Relaxed crystal structures

Co3Si (P63/mmc), relaxed in PBEsol:
{"group": "P6_3/mmc", "cell": {"a": 4.889, "c": 3.904}, "sites": [["Co", "6h", 0.8336, 0.6672, 0.25], ["Si", "2c", "1/3", "2/3", 0.25]]}

MoFe3 (P63/mmc), relaxed in PBEsol:
{"group": "P6_3/mmc", "cell": {"a": 5.052, "c": 4.048}, "sites": [["Fe", "6h", 0.8392, 0.6784, 0.25], ["Mo", "2c", "1/3", "2/3", 0.25]]}

Co3Pt (P63/mmc), relaxed in PBEsol:
{"group": "P6_3/mmc", "cell": {"a": 5.138, "c": 4.089}, "sites": [["Co", "6h", 0.8416, 0.6832, 0.25], ["Pt", "2c", "1/3", "2/3", 0.25]]}
